Relaxed surfaces of Y5Tl2Te2 (Cmce)

Miller indices refer to the conventional cell with roughly a = 15.6 Å, b = 8.1 Å, c = 8.1 Å. A slab's termination, or an adsorbate's site, needn't be the most stable one. Unless it was free, the lattice is the bulk crystal's, which may come from another functional.

A (100) slab with Te4 beyond the crystal's formula (12 Te, 8 Tl and 20 Y atoms, net moment 3.7 μB), relaxed in r2SCAN:
40
Lattice="8.1815 0 0 0 8.1846 0 0 0 32.1332" pbc="T T F"
Te 4.557 4.669 7.929
Te 0.467 7.608 7.929
Te 4.101 0.225 9.093
Te 0.011 3.868 9.093
Y 2.429 5.752 9.665
Y 6.52 6.525 9.665
Y 1.306 1.292 10.056
Y 5.397 2.8 10.056
Tl 7.076 1.041 12.211
Tl 2.985 3.052 12.211
Y 8.173 4.099 12.157
Tl 5.14 5.193 12.233
Tl 1.049 7.084 12.233
Y 4.082 8.178 12.157
Y 1.354 1.365 14.261
Y 5.445 2.728 14.261
Y 2.703 5.444 14.31
Y 6.794 6.833 14.31
Te 4.068 0.026 15.329
Te 8.159 4.067 15.329
Te 8.159 0.026 16.804
Te 4.068 4.067 16.804
Y 6.794 5.444 17.823
Y 2.703 6.833 17.823
Y 5.445 1.365 17.872
Y 1.354 2.728 17.872
Tl 2.985 1.041 19.922
Tl 7.076 3.052 19.922
Tl 1.049 5.193 19.9
Tl 5.14 7.084 19.9
Y 4.082 4.099 19.976
Y 8.173 8.178 19.976
Y 5.397 1.292 22.077
Y 1.306 2.8 22.077
Y 6.52 5.752 22.468
Y 2.429 6.525 22.468
Te 0.011 0.225 23.04
Te 4.101 3.868 23.04
Te 0.467 4.669 24.204
Te 4.557 7.608 24.204

A (100) slab with Te6 beyond the crystal's formula (22 Te, 16 Tl and 40 Y atoms, net moment 11.6 μB), relaxed in r2SCAN:
78
Lattice="8.1846 0 0 0 16.3629 0 0 0 32.1332" pbc="T T F"
Te 3.464 4.653 7.998
Te 4.79 11.724 7.974
Te 7.676 15.886 7.962
Te 3.967 0.09 9.092
Te 8.014 4.061 9.114
Te 4.105 8.188 9.141
Te 0.265 12.201 9.118
Y 5.788 13.91 9.686
Y 1.609 6.539 9.961
Y 6.606 9.828 9.968
Y 6.752 1.378 10.055
Y 2.627 2.728 10.058
Y 5.398 5.452 10.092
Y 2.876 10.956 10.089
Y 1.384 15.005 10.054
Tl 7.129 7.136 12.102
Tl 1.089 9.255 12.12
Tl 1.042 1.085 12.22
Tl 5.118 2.995 12.231
Y 8.142 4.101 12.215
Y 4.098 8.195 12.195
Y 0.038 12.293 12.184
Tl 3.089 13.388 12.21
Tl 7.097 15.273 12.248
Y 4.089 16.351 12.192
Tl 2.984 5.155 12.306
Tl 5.226 11.259 12.289
Y 6.867 9.544 14.247
Y 2.731 10.904 14.245
Y 6.801 1.371 14.303
Y 2.695 2.698 14.319
Y 5.468 5.493 14.261
Y 1.332 6.855 14.28
Y 1.382 14.993 14.276
Y 5.474 13.657 14.357
Te 4.109 8.209 15.329
Te 0.045 12.258 15.344
Te 4.077 0 15.364
Te 8.16 4.11 15.352
Te 4.108 4.091 16.769
Te 8.14 8.196 16.789
Te 4.075 12.245 16.804
Te 0.025 16.344 16.781
Y 5.49 1.393 17.814
Y 1.383 2.719 17.83
Y 2.71 6.797 17.776
Y 6.803 5.46 17.857
Y 5.454 9.55 17.889
Y 1.318 10.91 17.886
Y 6.852 13.598 17.853
Y 2.716 14.96 17.872
Tl 2.958 9.195 19.844
Tl 5.201 15.299 19.827
Tl 3.067 1.096 19.902
Tl 7.143 3.006 19.913
Y 4.095 4.102 19.941
Tl 1.088 5.181 19.885
Tl 5.096 7.066 19.923
Y 8.146 8.161 19.95
Y 4.087 12.259 19.938
Y 0.042 16.353 19.918
Tl 7.095 11.199 20.013
Tl 1.055 13.318 20.031
Y 5.309 9.498 22.044
Y 2.786 15.002 22.042
Y 5.558 1.363 22.076
Y 1.433 2.713 22.078
Y 6.801 5.449 22.079
Y 1.579 10.626 22.165
Y 6.575 13.914 22.172
Y 2.397 6.543 22.447
Te 0.17 0.029 23.019
Te 4.218 4.001 23.041
Te 7.919 8.253 23.016
Te 4.08 12.266 22.992
Te 4.72 15.8 24.135
Te 0.508 4.568 24.171
Te 3.395 8.73 24.159

A (100) slab with Te8Y2 beyond the crystal's formula (24 Te, 16 Tl and 42 Y atoms, net moment 13.8 μB), relaxed in r2SCAN:
82
Lattice="8.1846 0 0 0 16.3629 0 0 0 34.2613" pbc="T T F"
Y 2.121 14.172 8.509
Te 4.227 12.099 8.757
Te 0.063 16.335 8.86
Te 4.657 3.466 9.027
Te 0.595 8.783 9.02
Te 0.144 4.193 10.142
Te 4.257 8.059 10.144
Te 0.014 12.449 10.174
Te 3.945 16.164 10.172
Y 6.604 1.581 10.795
Y 2.542 10.673 10.846
Y 2.68 2.65 11.078
Y 5.521 5.41 11.092
Y 1.444 6.842 11.089
Y 6.821 9.582 11.077
Y 5.414 13.614 11.136
Y 1.224 15.097 11.443
Y 0.014 4.097 13.233
Tl 3.055 5.158 13.244
Tl 7.155 7.108 13.243
Y 4.126 8.177 13.226
Tl 5.14 11.167 13.238
Y 4.059 0.013 13.279
Tl 1.002 1.162 13.349
Tl 5.193 2.977 13.274
Tl 1.113 9.274 13.288
Y 8.169 12.255 13.272
Tl 2.988 13.297 13.3
Tl 6.985 15.333 13.344
Y 5.495 5.467 15.309
Y 1.408 6.803 15.326
Y 6.834 9.54 15.33
Y 1.317 14.985 15.328
Y 6.78 1.397 15.429
Y 2.747 2.762 15.355
Y 2.722 10.885 15.387
Y 5.401 13.628 15.358
Te 0.019 4.129 16.398
Te 4.128 8.164 16.381
Te 8.137 12.274 16.422
Te 4.006 16.351 16.427
Te 4.179 4.103 17.835
Te 0.048 8.18 17.84
Te 4.056 12.289 17.881
Te 8.166 16.325 17.863
Y 1.405 2.694 18.833
Y 5.438 1.329 18.906
Y 6.867 5.469 18.933
Y 2.784 6.825 18.903
Y 5.463 9.568 18.874
Y 1.35 10.914 18.931
Y 6.777 13.65 18.935
Y 2.689 14.987 18.952
Tl 7.183 2.929 20.913
Tl 1.2 5.121 20.918
Tl 2.992 1.114 20.988
Y 4.126 4.078 20.982
Tl 5.197 7.156 20.961
Y 0.016 8.199 20.99
Tl 3.044 9.286 21.023
Tl 7.071 11.18 20.973
Y 4.059 12.276 21.036
Tl 1.029 13.346 21.018
Tl 5.13 15.296 21.018
Y 8.171 16.357 21.028
Y 6.96 5.357 22.818
Y 2.771 6.84 23.125
Y 5.504 1.44 23.183
Y 1.363 10.872 23.184
Y 6.741 13.611 23.172
Y 2.663 15.043 23.169
Y 5.643 9.78 23.415
Y 1.581 2.51 23.466
Te 4.239 4.289 24.089
Te 8.17 8.005 24.088
Te 3.927 12.395 24.117
Te 8.04 16.26 24.119
Te 3.528 0.624 25.234
Te 7.59 11.67 25.242
Te 8.122 4.119 25.402
Te 3.957 8.354 25.505
Y 6.064 6.281 25.752

A (100) slab (8 Te, 8 Tl and 20 Y atoms, net moment 11.9 μB), relaxed in r2SCAN:
36
Lattice="8.1815 0 0 0 8.1846 0 0 0 29.2566" pbc="T T F"
Te 4.091 0 7.632
Te 0 4.092 7.632
Y 1.399 1.401 8.7
Y 5.489 2.691 8.7
Y 2.692 5.493 8.7
Y 6.783 6.784 8.7
Y 4.091 0 10.777
Tl 7.098 1.08 10.771
Tl 3.007 3.013 10.771
Y 0 4.092 10.777
Tl 5.174 5.172 10.771
Tl 1.083 7.105 10.771
Y 1.36 1.358 12.838
Y 5.45 2.735 12.838
Y 2.731 5.45 12.838
Y 6.822 6.827 12.838
Te 4.091 0 13.906
Te 0 4.092 13.906
Te 0 0 15.351
Te 4.091 4.092 15.351
Y 5.45 1.358 16.418
Y 1.36 2.735 16.418
Y 6.822 5.45 16.418
Y 2.731 6.827 16.418
Y 0 0 18.48
Tl 3.007 1.08 18.486
Tl 7.098 3.013 18.486
Y 4.091 4.092 18.48
Tl 1.083 5.172 18.486
Tl 5.174 7.105 18.486
Y 5.489 1.401 20.557
Y 1.399 2.691 20.557
Y 6.783 5.493 20.557
Y 2.692 6.784 20.557
Te 0 0 21.625
Te 4.091 4.092 21.625

A (100) slab with Te2 beyond the crystal's formula (18 Te, 16 Tl and 40 Y atoms, net moment 19.8 μB), relaxed in r2SCAN:
74
Lattice="8.1846 0 0 0 16.3629 0 0 0 32.1332" pbc="T T F"
Te 7.553 15.778 7.985
Te 3.929 0.128 9.091
Te 8.18 4.164 9.092
Te 4.105 8.185 9.093
Te 0.081 12.088 9.079
Y 5.711 13.906 9.903
Y 6.751 1.422 10.028
Y 1.349 14.977 10.039
Y 2.685 2.773 10.164
Y 5.486 5.513 10.176
Y 1.415 6.805 10.181
Y 6.812 9.545 10.176
Y 2.707 10.843 10.176
Tl 3.055 13.395 12.131
Y 4.088 0.02 12.188
Tl 1.046 1.104 12.188
Tl 5.173 3.02 12.223
Y 8.174 4.11 12.238
Y 4.109 8.202 12.246
Tl 5.206 11.246 12.155
Y 0.008 12.302 12.185
Tl 7.093 15.308 12.242
Tl 3.01 5.202 12.252
Tl 7.111 7.102 12.255
Tl 1.088 9.269 12.26
Y 2.767 10.956 14.225
Y 1.38 15.016 14.244
Y 6.826 1.387 14.299
Y 2.713 2.73 14.269
Y 5.436 5.462 14.309
Y 1.361 6.841 14.315
Y 6.816 9.583 14.276
Y 5.451 13.641 14.276
Te 4.092 0.018 15.335
Te 0.039 12.279 15.329
Te 8.181 4.111 15.365
Te 4.09 8.212 15.363
Te 4.093 4.073 16.798
Te 8.146 8.175 16.804
Te 4.095 12.241 16.77
Te 0.003 16.343 16.768
Y 1.358 2.704 17.835
Y 6.823 13.613 17.818
Y 2.749 14.992 17.825
Y 5.472 1.361 17.864
Y 6.805 5.437 17.89
Y 2.734 6.812 17.857
Y 5.417 9.497 17.909
Y 1.369 10.871 17.857
Tl 3.012 1.071 19.91
Tl 7.139 2.986 19.945
Y 4.097 4.071 19.945
Tl 1.091 5.146 19.891
Y 8.176 8.152 19.948
Tl 7.097 11.185 19.873
Y 4.076 12.252 19.887
Tl 1.074 13.351 19.878
Tl 5.175 15.252 19.881
Y 0.011 16.344 19.895
Tl 5.129 7.058 20.002
Tl 2.978 9.207 19.978
Y 5.5 1.317 21.969
Y 5.478 9.611 21.957
Y 1.373 10.909 21.957
Y 6.77 13.649 21.952
Y 2.699 14.94 21.958
Y 1.434 2.669 22.105
Y 6.835 5.476 22.095
Y 2.474 6.547 22.231
Te 4.256 3.963 23.042
Te 4.08 12.269 23.04
Te 0.004 16.29 23.041
Te 8.103 8.365 23.054
Te 0.631 4.676 24.148

A (100) slab with Te2 beyond the crystal's formula (10 Te, 8 Tl and 20 Y atoms, net moment 7.9 μB), relaxed in r2SCAN:
38
Lattice="8.1815 0 0 0 8.1846 0 0 0 32.1332" pbc="T T F"
Te 0 0 7.904
Te 4.091 0 9.107
Te 0 4.092 9.11
Y 1.37 1.374 10.066
Y 5.587 2.596 10.098
Y 2.594 5.589 10.098
Y 6.812 6.811 10.066
Y 4.091 0 12.211
Tl 3.015 3.019 12.157
Y 0 4.092 12.219
Tl 5.167 5.166 12.157
Tl 7.109 1.066 12.266
Tl 1.072 7.118 12.266
Y 1.386 1.383 14.292
Y 5.436 2.748 14.256
Y 2.745 5.436 14.256
Y 6.795 6.802 14.292
Te 4.091 0 15.351
Te 0 4.092 15.354
Te 0 0 16.782
Te 4.091 4.092 16.779
Y 5.477 1.383 17.841
Y 2.704 6.802 17.841
Y 1.346 2.748 17.878
Y 6.836 5.436 17.878
Y 0 0 19.923
Tl 3.019 1.066 19.867
Y 4.091 4.092 19.914
Tl 5.163 7.118 19.867
Tl 7.105 3.019 19.976
Tl 1.076 5.166 19.976
Y 1.497 2.596 22.036
Y 6.685 5.589 22.036
Y 5.461 1.374 22.067
Y 2.721 6.811 22.067
Te 0 0 23.026
Te 4.091 4.092 23.023
Te 4.091 0 24.229

A (100) slab with Te4Y2 beyond the crystal's formula (20 Te, 16 Tl and 42 Y atoms, net moment 21.8 μB), relaxed in r2SCAN:
78
Lattice="8.1846 0 0 0 16.3629 0 0 0 34.2613" pbc="T T F"
Y 2.119 14.113 8.548
Te 4.325 12.146 8.751
Te 7.831 15.887 8.973
Te 3.882 0.048 10.087
Te 4.121 8.093 10.141
Te 0.155 12.177 10.118
Te 0.01 4.146 10.151
Y 5.639 13.826 10.941
Y 6.771 1.417 11.111
Y 2.809 10.89 11.113
Y 2.672 2.762 11.239
Y 5.498 5.484 11.233
Y 1.421 6.801 11.222
Y 6.799 9.556 11.176
Y 1.297 15.05 11.457
Tl 1.115 9.295 13.245
Tl 5.224 11.241 13.22
Y 4.083 0.028 13.262
Tl 1.024 1.165 13.328
Tl 5.174 3.006 13.269
Y 8.171 4.128 13.303
Tl 3.015 5.201 13.303
Tl 7.121 7.125 13.281
Y 4.126 8.208 13.273
Y 0.01 12.289 13.257
Tl 3.092 13.357 13.261
Tl 7.016 15.312 13.338
Y 5.449 5.474 15.341
Y 1.372 6.865 15.344
Y 6.85 9.586 15.322
Y 2.763 10.921 15.312
Y 1.369 15.01 15.309
Y 6.798 1.396 15.397
Y 2.725 2.763 15.355
Y 5.452 13.644 15.399
Te 4.047 0.019 16.408
Te 0.001 4.137 16.427
Te 4.118 8.21 16.397
Te 0.042 12.278 16.404
Te 8.183 16.317 17.835
Te 4.137 4.072 17.853
Te 8.142 8.175 17.857
Te 4.066 12.243 17.864
Y 5.46 1.328 18.907
Y 1.386 2.695 18.864
Y 2.732 6.809 18.862
Y 5.422 9.533 18.949
Y 1.335 10.867 18.94
Y 6.812 13.589 18.917
Y 2.735 14.98 18.921
Y 6.816 5.444 18.952
Tl 7.161 2.926 20.933
Tl 1.168 5.141 20.923
Tl 3.01 1.084 20.992
Y 4.102 4.062 20.999
Tl 5.092 7.097 21
Y 8.174 8.165 21.004
Tl 2.96 9.213 21.042
Tl 7.07 11.159 21.016
Y 4.058 12.245 20.988
Tl 1.063 13.329 20.981
Tl 5.169 15.253 20.958
Y 0.014 16.326 20.958
Y 6.887 5.404 22.804
Y 5.512 1.329 23.022
Y 6.763 13.653 23.039
Y 2.687 14.97 23.028
Y 5.375 9.564 23.148
Y 1.385 10.898 23.086
Y 1.413 2.674 23.151
Y 2.545 6.628 23.32
Te 8.029 8.277 24.143
Te 4.064 12.361 24.121
Te 8.174 16.308 24.11
Te 4.303 4.042 24.174
Te 0.353 4.567 25.288
Te 3.86 8.308 25.51
Y 6.066 6.341 25.713

A (100) slab with Te6Y2 beyond the crystal's formula (22 Te, 16 Tl and 42 Y atoms, net moment 17.8 μB), relaxed in r2SCAN:
80
Lattice="8.1846 0 0 0 16.3629 0 0 0 34.2613" pbc="T T F"
Y 2.258 14.216 8.553
Te 4.279 12.067 8.756
Te 0.461 0.275 8.983
Te 0.586 8.751 9.015
Te 8.141 4.125 10.145
Te 4.246 7.976 10.136
Te 0.058 12.502 10.133
Te 4.148 16.279 10.152
Y 2.539 10.634 10.821
Y 2.543 2.52 11.102
Y 1.412 6.786 11.087
Y 6.8 9.559 11.064
Y 6.831 1.356 11.154
Y 5.489 5.402 11.24
Y 5.43 13.586 11.152
Y 1.347 15.045 11.486
Tl 5.142 2.937 13.233
Tl 2.991 5.119 13.233
Tl 7.136 7.099 13.244
Y 4.092 8.16 13.231
Tl 5.158 11.136 13.222
Y 0.002 4.068 13.27
Tl 1.107 9.259 13.267
Y 0.012 12.219 13.258
Tl 3.028 13.255 13.304
Tl 7.04 15.263 13.347
Y 4.076 16.332 13.315
Tl 1.042 1.117 13.401
Y 5.46 5.429 15.26
Y 1.376 6.789 15.324
Y 6.823 9.522 15.321
Y 6.775 1.352 15.389
Y 2.755 2.745 15.369
Y 2.744 10.86 15.393
Y 5.439 13.589 15.36
Y 1.358 14.939 15.359
Te 8.166 4.099 16.406
Te 4.121 8.134 16.376
Te 8.155 12.247 16.424
Te 4.047 16.328 16.434
Te 4.138 4.126 17.828
Te 0.029 8.207 17.837
Te 4.064 12.32 17.885
Te 0.019 16.354 17.855
Y 5.429 1.346 18.892
Y 1.409 2.739 18.872
Y 6.827 5.514 18.902
Y 2.746 6.865 18.902
Y 5.441 9.594 18.868
Y 1.362 10.931 18.94
Y 6.808 13.665 18.937
Y 2.724 15.025 19.002
Tl 7.142 2.974 20.86
Y 4.108 4.122 20.947
Tl 1.144 5.191 20.915
Y 8.183 0.023 20.991
Tl 3.042 1.154 21.028
Tl 5.157 7.199 20.957
Y 8.172 8.235 21.004
Tl 3.026 9.318 21.039
Tl 7.078 11.195 20.995
Y 4.093 12.293 21.03
Tl 1.049 13.354 21.017
Tl 5.193 15.334 21.028
Y 6.838 5.408 22.775
Y 2.696 15.052 23.021
Y 1.353 2.735 23.107
Y 2.755 6.868 23.109
Y 5.642 1.571 23.16
Y 1.384 10.894 23.198
Y 6.772 13.668 23.174
Y 5.646 9.82 23.44
Te 4.037 4.175 24.109
Te 8.127 7.952 24.129
Te 3.938 12.478 24.126
Te 0.043 16.329 24.116
Te 7.599 11.703 25.246
Te 7.724 3.816 25.279
Te 3.905 8.386 25.505
Y 5.926 6.238 25.708
